Relaxed structures: Imma BaAg2(011) on P63/mmc Al5C3N(0001)

4 cells of BaAg2(011) on 12 of Al5C3N(0001), with [100] along [1-210]; the film is strained by +0.7% and −0.5% in the plane and −0.1% along its normal. The learned potential PET-MAD placed the film on the substrate, for up to three pairs of terminations. DFT then relaxed up to 6 Å on each side of the interface, with the rest of the substrate held and the rest of the film rigid, and the same atoms of each slab alone.

The interface (32 Ag, 120 Al, 16 Ba, 72 C and 24 N atoms), relaxed in r2SCAN+rVV10:
264
Lattice="-4.9834 -8.6315 0 9.9668 -5.7543 0 0 0 44.8" pbc="T T F"
N 3.324 -11.512 7.161
N -1.659 -8.635 7.161
N 1.663 -8.635 7.161
N 4.986 -8.635 7.161
N -3.32 -5.758 7.161
N 0.002 -5.758 7.161
N 3.325 -5.758 7.161
N 6.647 -5.758 7.161
N -1.659 -2.88 7.161
N 1.663 -2.881 7.161
N 4.986 -2.88 7.161
N 0.002 -0.003 7.161
Al 1.663 -10.553 7.3
Al 4.985 -10.553 7.3
Al -3.321 -7.676 7.3
Al 0.001 -7.676 7.3
Al 3.324 -7.676 7.3
Al 6.646 -7.676 7.3
Al -1.66 -4.798 7.3
Al 1.663 -4.798 7.3
Al 4.985 -4.798 7.3
Al 8.307 -4.798 7.3
Al 0.001 -1.921 7.3
Al 3.324 -1.921 7.3
Al 3.324 -11.512 9.191
Al -1.66 -8.635 9.191
Al 1.662 -8.635 9.191
Al 4.985 -8.635 9.191
Al -3.321 -5.758 9.191
Al 0.001 -5.758 9.191
Al 3.324 -5.758 9.191
Al 6.646 -5.758 9.191
Al -1.66 -2.881 9.191
Al 1.663 -2.881 9.191
Al 4.985 -2.881 9.191
Al 0.001 -0.004 9.191
C 1.663 -10.553 9.511
C 4.985 -10.553 9.511
C -3.32 -7.676 9.511
C 0.002 -7.676 9.511
C 3.324 -7.676 9.511
C 6.647 -7.676 9.511
C -1.659 -4.799 9.511
C 1.663 -4.799 9.511
C 4.986 -4.799 9.511
C 8.308 -4.799 9.511
C 0.002 -1.922 9.511
C 3.324 -1.922 9.511
Al 1.661 -10.549 11.423
Al 4.984 -10.549 11.423
Al -3.322 -7.672 11.423
Al 0 -7.672 11.423
Al 3.322 -7.672 11.423
Al 6.645 -7.672 11.423
Al -1.661 -4.795 11.423
Al 1.661 -4.795 11.423
Al 4.984 -4.795 11.423
Al 8.306 -4.795 11.423
Al 0 -1.918 11.423
Al 3.322 -1.918 11.423
C 3.322 -11.509 12.413
C -1.661 -8.632 12.413
C 1.661 -8.632 12.413
C 4.983 -8.631 12.413
C -3.322 -5.754 12.413
C 0 -5.754 12.413
C 3.322 -5.754 12.413
C 6.644 -5.754 12.413
C -1.661 -2.877 12.413
C 1.661 -2.877 12.413
C 4.983 -2.877 12.413
C 0 0 12.413
Al 4.983 -12.468 13.405
Al 0 -9.59 13.405
Al 3.322 -9.59 13.405
Al 6.644 -9.591 13.405
Al -1.661 -6.713 13.405
Al 1.661 -6.713 13.405
Al 4.983 -6.713 13.405
Al 8.306 -6.713 13.405
Al 0 -3.836 13.405
Al 3.322 -3.836 13.405
Al 6.644 -3.836 13.405
Al 1.661 -0.959 13.405
C 4.983 -12.468 15.32
C 0 -9.59 15.32
C 3.322 -9.59 15.32
C 6.644 -9.591 15.32
C -1.661 -6.713 15.32
C 1.661 -6.713 15.32
C 4.983 -6.713 15.32
C 8.306 -6.713 15.32
C 0 -3.836 15.32
C 3.322 -3.836 15.32
C 6.644 -3.836 15.32
C 1.661 -0.959 15.32
Al 3.322 -11.509 15.612
Al -1.661 -8.632 15.612
Al 1.661 -8.632 15.612
Al 4.983 -8.631 15.612
Al -3.322 -5.754 15.612
Al 0 -5.754 15.612
Al 3.322 -5.754 15.612
Al 6.644 -5.754 15.612
Al -1.661 -2.877 15.612
Al 1.661 -2.877 15.612
Al 4.983 -2.877 15.612
Al 0 0 15.612
Al 4.983 -12.468 17.602
N 3.322 -11.509 17.602
Al 0 -9.59 17.602
Al 3.322 -9.59 17.602
Al 6.644 -9.591 17.602
N -1.661 -8.632 17.602
N 1.661 -8.632 17.602
N 4.983 -8.631 17.602
Al -1.661 -6.713 17.602
Al 1.661 -6.713 17.602
Al 4.983 -6.713 17.602
Al 8.306 -6.713 17.602
N -3.322 -5.754 17.602
N 0 -5.754 17.602
N 3.322 -5.754 17.602
N 6.644 -5.754 17.602
Al 0 -3.836 17.602
Al 3.322 -3.836 17.602
Al 6.644 -3.836 17.602
N -1.661 -2.877 17.602
N 1.661 -2.877 17.602
N 4.983 -2.877 17.602
Al 1.661 -0.959 17.602
N 0 0 17.602
Al 3.322 -11.509 19.593
Al -1.661 -8.632 19.593
Al 1.661 -8.632 19.593
Al 4.983 -8.631 19.593
Al -3.322 -5.754 19.593
Al 0 -5.754 19.593
Al 3.322 -5.754 19.593
Al 6.644 -5.754 19.593
Al -1.661 -2.877 19.593
Al 1.661 -2.877 19.593
Al 4.983 -2.877 19.593
Al 0 0 19.593
C 4.983 -12.468 19.885
C 0 -9.59 19.885
C 3.322 -9.59 19.885
C 6.644 -9.591 19.885
C -1.661 -6.713 19.885
C 1.661 -6.713 19.885
C 4.983 -6.713 19.885
C 8.306 -6.713 19.885
C 0 -3.836 19.885
C 3.322 -3.836 19.885
C 6.644 -3.836 19.885
C 1.661 -0.959 19.885
Al 1.674 -12.452 21.793
Al 4.986 -12.461 21.815
Al -0.002 -9.595 21.813
Al 3.308 -9.583 21.785
Al 6.64 -9.597 21.814
Al -1.649 -6.72 21.797
Al 1.664 -6.709 21.813
Al 4.978 -6.732 21.793
Al 8.31 -6.715 21.809
Al 0.002 -3.813 21.787
Al 3.317 -3.833 21.816
Al 1.643 -0.973 21.787
C 0.003 -11.505 22.816
C 3.316 -11.503 22.787
C -1.655 -8.636 22.777
C 1.664 -8.634 22.802
C 4.976 -8.63 22.787
C -3.321 -5.755 22.826
C 0.007 -5.756 22.778
C 3.321 -5.759 22.817
C 6.656 -5.761 22.771
C -1.654 -2.873 22.803
C 1.647 -2.869 22.793
C 0 -0.008 22.804
Al -3.287 -7.734 23.74
Al -1.591 -4.793 23.743
Al 5.04 -4.827 23.715
Al -1.73 -10.503 23.82
Al 1.709 -10.534 23.796
Al 4.888 -10.495 23.809
Al 3.333 -7.724 23.794
Al 6.615 -7.657 23.829
Al 1.585 -4.757 23.819
Al 8.274 -4.777 23.828
Al 0.022 -1.933 23.82
Al -0.016 -7.663 23.851
Al 6.634 -11.504 25.558
Al 3.331 -5.727 25.649
C 4.994 -4.802 25.633
C 1.648 -10.559 25.738
C 4.975 -10.545 25.739
C -3.307 -7.659 25.66
C 3.323 -7.656 25.733
C -1.667 -4.814 25.664
Al 4.963 -2.9 25.659
C -1.663 -10.538 25.757
Al -4.959 -8.596 25.838
C -0.002 -7.671 25.795
C 6.646 -7.664 25.775
C 1.651 -4.799 25.755
C 8.297 -4.803 25.773
C -0.007 -1.913 25.777
Al -1.679 -2.915 25.852
Al 1.668 -8.635 25.967
Al 6.617 -5.74 26.094
Al 3.318 -11.504 26.195
Al -1.69 -8.618 26.171
Al 4.973 -8.63 26.193
Al -0.025 -5.735 26.172
Al 1.671 -2.883 26.213
Ba 6.432 -11.36 28.538
Ag -0.504 -7.361 28.5
Ba 0.188 -10.694 28.59
Ba 8.947 -7.045 28.627
Ba 2.73 -6.285 28.587
Ag 3.209 -12.404 28.816
Ag 5.731 -8.039 28.794
Ag 1.969 -3.029 28.965
Ag 3.463 -9.638 29.193
Ag -2.677 -8.901 29.339
Ag -0.259 -4.698 29.317
Ag 6.058 -5.389 29.578
Ag 5.116 -13.491 30.844
Ag 7.62 -9.149 30.833
Ag 1.365 -8.436 30.764
Ag 3.872 -4.127 30.924
Ba -1.451 -6.803 31.782
Ba 2.282 -11.726 31.907
Ag -0.724 -10.105 31.931
Ba 4.681 -7.582 31.897
Ag 7.931 -6.47 31.902
Ag 1.774 -5.795 31.934
Ag 5.579 -10.865 31.955
Ba 0.949 -2.446 31.975
Ba 5.048 -13.44 34.297
Ba 7.54 -9.124 34.297
Ba 1.311 -8.405 34.297
Ba 3.802 -4.089 34.297
Ag 4.282 -10.115 34.423
Ag -1.947 -9.396 34.423
Ag 6.774 -5.799 34.423
Ag 0.545 -5.08 34.423
Ag 2.13 -11.749 35.395
Ag 4.622 -7.433 35.395
Ag -1.607 -6.714 35.395
Ag 0.884 -2.398 35.395
Ag 6.174 -11.209 36.703
Ag -0.056 -10.49 36.703
Ag 8.665 -6.893 36.703
Ag 2.436 -6.174 36.703
Ag 3.983 -12.824 37.318
Ag 6.475 -8.509 37.318
Ag 0.246 -7.789 37.318
Ag 2.738 -3.474 37.318
Ba 3.249 -9.524 37.753
Ba -2.98 -8.804 37.753
Ba 5.741 -5.208 37.753
Ba -0.488 -4.489 37.753

The strained slab of Imma BaAg2(011) alone (32 Ag and 16 Ba atoms), relaxed in r2SCAN+rVV10:
48
Lattice="-4.9834 -8.6315 0 9.9668 -5.7543 0 0 0 22.4" pbc="T T F"
Ba 6.502 -11.401 6.579
Ba 0.273 -10.682 6.579
Ba 8.994 -7.085 6.579
Ba 2.764 -6.366 6.579
Ag 3.276 -12.415 7.01
Ag 5.768 -8.099 7.01
Ag -0.462 -7.38 7.01
Ag 2.03 -3.064 7.01
Ag 3.581 -9.712 7.626
Ag -2.649 -8.993 7.626
Ag 6.072 -5.397 7.626
Ag -0.157 -4.677 7.626
Ag 5.135 -13.483 8.929
Ag 7.627 -9.168 8.929
Ag 1.398 -8.448 8.929
Ag 3.889 -4.133 8.929
Ag 5.474 -10.803 9.917
Ag -0.755 -10.084 9.917
Ag 7.966 -6.488 9.917
Ag 1.736 -5.768 9.917
Ba 2.217 -11.804 10.034
Ba 4.708 -7.489 10.034
Ba -1.521 -6.769 10.034
Ba 0.971 -2.454 10.034
Ba 5.039 -13.44 12.366
Ba 7.531 -9.124 12.366
Ba 1.302 -8.405 12.366
Ba 3.793 -4.089 12.366
Ag 4.273 -10.115 12.491
Ag -1.956 -9.395 12.491
Ag 6.765 -5.799 12.491
Ag 0.535 -5.08 12.491
Ag 2.121 -11.748 13.463
Ag 4.613 -7.433 13.463
Ag -1.617 -6.713 13.463
Ag 0.875 -2.398 13.463
Ag 6.164 -11.209 14.771
Ag -0.065 -10.49 14.771
Ag 8.656 -6.893 14.771
Ag 2.427 -6.174 14.771
Ag 3.974 -12.824 15.387
Ag 6.466 -8.508 15.387
Ag 0.237 -7.789 15.387
Ag 2.728 -3.473 15.387
Ba 3.24 -9.523 15.822
Ba -2.989 -8.804 15.822
Ba 5.732 -5.207 15.822
Ba -0.497 -4.488 15.822

The interface (32 Ag, 120 Al, 16 Ba, 72 C and 24 N atoms), relaxed in r2SCAN+rVV10:
264
Lattice="-4.9834 -8.6315 0 9.9668 -5.7543 0 0 0 44.8" pbc="T T F"
Al 3.322 -11.51 6.983
Al -1.662 -8.633 6.983
Al 1.66 -8.633 6.983
Al 4.983 -8.632 6.983
Al -3.323 -5.755 6.983
Al -0.001 -5.755 6.983
Al 3.322 -5.755 6.983
Al 6.644 -5.755 6.983
Al -1.662 -2.878 6.983
Al 1.661 -2.878 6.983
Al 4.983 -2.878 6.983
Al -0.001 -0.001 6.983
C 4.983 -12.469 7.226
C -0.001 -9.591 7.226
C 3.322 -9.591 7.226
C 6.644 -9.591 7.226
C -1.662 -6.714 7.226
C 1.661 -6.714 7.226
C 4.983 -6.714 7.226
C 8.305 -6.714 7.226
C -0.001 -3.837 7.226
C 3.322 -3.837 7.226
C 6.644 -3.837 7.226
C 1.661 -0.96 7.226
Al 4.987 -12.47 9.168
Al 0.004 -9.593 9.168
Al 3.326 -9.593 9.168
Al 6.648 -9.593 9.168
Al -1.658 -6.716 9.168
Al 1.665 -6.716 9.168
Al 4.987 -6.716 9.168
Al 8.309 -6.716 9.168
Al 0.004 -3.839 9.168
Al 3.326 -3.839 9.168
Al 6.648 -3.839 9.168
Al 1.665 -0.961 9.168
C 3.323 -11.51 10.175
C -1.66 -8.633 10.175
C 1.662 -8.633 10.175
C 4.984 -8.633 10.175
C -3.321 -5.756 10.175
C 0.001 -5.756 10.175
C 3.323 -5.756 10.175
C 6.645 -5.756 10.175
C -1.66 -2.879 10.175
C 1.662 -2.879 10.175
C 4.984 -2.879 10.175
C 0.001 -0.002 10.175
Al 1.661 -10.551 11.16
Al 4.984 -10.551 11.16
Al -3.322 -7.674 11.16
Al 0 -7.674 11.16
Al 3.323 -7.674 11.16
Al 6.645 -7.674 11.16
Al -1.661 -4.797 11.16
Al 1.661 -4.797 11.16
Al 4.984 -4.797 11.16
Al 8.306 -4.797 11.16
Al 0 -1.919 11.16
Al 3.323 -1.919 11.16
C 1.661 -10.55 13.073
C 4.983 -10.55 13.073
C -3.322 -7.672 13.073
C 0 -7.672 13.073
C 3.322 -7.672 13.073
C 6.644 -7.672 13.073
C -1.661 -4.795 13.073
C 1.661 -4.795 13.073
C 4.983 -4.795 13.073
C 8.306 -4.795 13.073
C 0 -1.918 13.073
C 3.322 -1.918 13.073
Al 3.322 -11.509 13.365
Al -1.661 -8.632 13.365
Al 1.661 -8.632 13.365
Al 4.983 -8.631 13.365
Al -3.322 -5.754 13.365
Al 0 -5.754 13.365
Al 3.322 -5.754 13.365
Al 6.644 -5.754 13.365
Al -1.661 -2.877 13.365
Al 1.661 -2.877 13.365
Al 4.983 -2.877 13.365
Al 0 0 13.365
N 3.322 -11.509 15.356
Al 1.661 -10.55 15.356
Al 4.983 -10.55 15.356
N -1.661 -8.632 15.356
N 1.661 -8.632 15.356
N 4.983 -8.631 15.356
Al -3.322 -7.672 15.356
Al 0 -7.672 15.356
Al 3.322 -7.672 15.356
Al 6.644 -7.672 15.356
N -3.322 -5.754 15.356
N 0 -5.754 15.356
N 3.322 -5.754 15.356
N 6.644 -5.754 15.356
Al -1.661 -4.795 15.356
Al 1.661 -4.795 15.356
Al 4.983 -4.795 15.356
Al 8.306 -4.795 15.356
N -1.661 -2.877 15.356
N 1.661 -2.877 15.356
N 4.983 -2.877 15.356
Al 0 -1.918 15.356
Al 3.322 -1.918 15.356
N 0 0 15.356
Al 3.322 -11.509 17.346
Al -1.661 -8.632 17.346
Al 1.661 -8.632 17.346
Al 4.983 -8.631 17.346
Al -3.322 -5.754 17.346
Al 0 -5.754 17.346
Al 3.322 -5.754 17.346
Al 6.644 -5.754 17.346
Al -1.661 -2.877 17.346
Al 1.661 -2.877 17.346
Al 4.983 -2.877 17.346
Al 0 0 17.346
C 1.661 -10.55 17.638
C 4.983 -10.55 17.638
C -3.322 -7.672 17.638
C 0 -7.672 17.638
C 3.322 -7.672 17.638
C 6.644 -7.672 17.638
C -1.661 -4.795 17.638
C 1.661 -4.795 17.638
C 4.983 -4.795 17.638
C 8.306 -4.795 17.638
C 0 -1.918 17.638
C 3.322 -1.918 17.638
Al 1.661 -10.55 19.553
Al 4.983 -10.55 19.553
Al -3.322 -7.672 19.553
Al 0 -7.672 19.553
Al 3.322 -7.672 19.553
Al 6.644 -7.672 19.553
Al -1.661 -4.795 19.553
Al 1.661 -4.795 19.553
Al 4.983 -4.795 19.553
Al 8.306 -4.795 19.553
Al 0 -1.918 19.553
Al 3.322 -1.918 19.553
C 3.322 -11.509 20.545
C -1.661 -8.632 20.545
C 1.661 -8.632 20.545
C 4.983 -8.631 20.545
C -3.322 -5.754 20.545
C 0 -5.754 20.545
C 3.322 -5.754 20.545
C 6.644 -5.754 20.545
C -1.661 -2.877 20.545
C 1.661 -2.877 20.545
C 4.983 -2.877 20.545
C 0 0 20.545
Al 4.986 -12.472 21.523
Al -0.001 -9.586 21.53
Al 3.319 -9.581 21.521
Al 6.64 -9.588 21.531
Al -1.675 -6.712 21.512
Al 1.667 -6.716 21.519
Al 4.975 -6.715 21.522
Al 8.31 -6.713 21.524
Al -0.008 -3.825 21.511
Al 3.319 -3.838 21.529
Al 6.632 -3.829 21.505
Al 1.658 -0.956 21.526
C 4.98 -12.469 23.448
C 3.317 -9.582 23.446
C -1.679 -6.706 23.432
C 1.662 -6.712 23.44
C 4.975 -6.711 23.448
C 8.306 -6.707 23.449
C -0.015 -3.823 23.43
C 6.623 -3.823 23.421
C -3.325 -9.588 23.453
C -0.005 -9.58 23.459
C 6.635 -9.584 23.459
C 3.312 -3.836 23.458
Al 3.328 -11.507 23.699
Al -1.663 -8.635 23.74
Al 0.006 -5.757 23.683
Al 6.646 -5.758 23.703
Al 1.664 -2.872 23.736
Al -0.035 -11.487 23.753
Al 6.618 -11.49 23.757
Al 1.648 -8.621 23.759
Al 4.987 -8.632 23.755
Al 8.275 -8.616 23.757
Al 9.963 -5.751 23.764
Al 3.309 -5.748 23.76
Al 1.664 -12.466 25.475
Al -1.645 -6.691 25.509
Al -0.01 -3.859 25.503
Al 3.311 -9.616 25.576
Al 5 -6.69 25.585
Al 1.663 -0.961 25.636
Al 4.948 -12.461 25.688
N 3.286 -11.514 25.738
Al -0.009 -9.567 25.738
Al 1.629 -6.693 25.677
Al 8.285 -6.684 25.692
N -0.021 -5.74 25.718
N 6.633 -5.717 25.742
Al 3.297 -3.838 25.731
Al 6.633 -9.584 25.779
N -4.979 -8.632 25.8
N -1.677 -8.592 25.787
N 1.676 -8.622 25.803
N 4.952 -8.614 25.806
N -3.317 -5.771 25.811
N 3.323 -5.769 25.802
N -1.643 -2.873 25.812
N 1.62 -2.883 25.783
N 4.994 -2.883 25.814
Ba 3.55 -7.849 28.594
Ba -2.708 -7.175 28.621
Ba -0.161 -2.771 28.626
Ba 6.041 -3.541 28.659
Ag 4.304 -11.177 28.904
Ag 6.809 -6.842 28.904
Ag 0.57 -6.131 28.884
Ag 3.062 -1.817 28.918
Ag 6.492 -9.549 29.521
Ag 0.253 -8.827 29.56
Ag 8.967 -5.225 29.604
Ag 2.747 -4.509 29.566
Ag 2.421 -10.071 30.916
Ag 4.907 -5.765 30.919
Ag -1.314 -5.043 30.89
Ag 1.168 -0.721 30.943
Ba 5.299 -11.72 32
Ag 4.517 -8.411 31.971
Ag -1.704 -7.687 31.974
Ba 7.775 -7.431 32.002
Ba 1.552 -6.698 31.989
Ag 7.017 -4.098 31.983
Ag 0.78 -3.383 31.976
Ba 4.046 -2.382 32.013
Ba 2.468 -10.107 34.374
Ba 4.96 -5.791 34.374
Ba -1.27 -5.072 34.374
Ba 1.222 -0.756 34.374
Ag 5.73 -9.108 34.499
Ag -0.499 -8.388 34.499
Ag 8.222 -4.792 34.499
Ag 1.993 -4.073 34.499
Ag 5.392 -11.788 35.471
Ag 7.883 -7.472 35.471
Ag 1.654 -6.753 35.471
Ag 4.146 -2.437 35.471
Ag 3.837 -8.017 36.78
Ag -2.392 -7.297 36.78
Ag 6.329 -3.701 36.78
Ag 0.1 -2.982 36.78
Ag 3.533 -10.721 37.395
Ag 6.025 -6.405 37.395
Ag -0.204 -5.686 37.395
Ag 2.288 -1.37 37.395
Ba 6.759 -9.706 37.83
Ba 0.53 -8.987 37.83
Ba 9.251 -5.39 37.83
Ba 3.022 -4.671 37.83
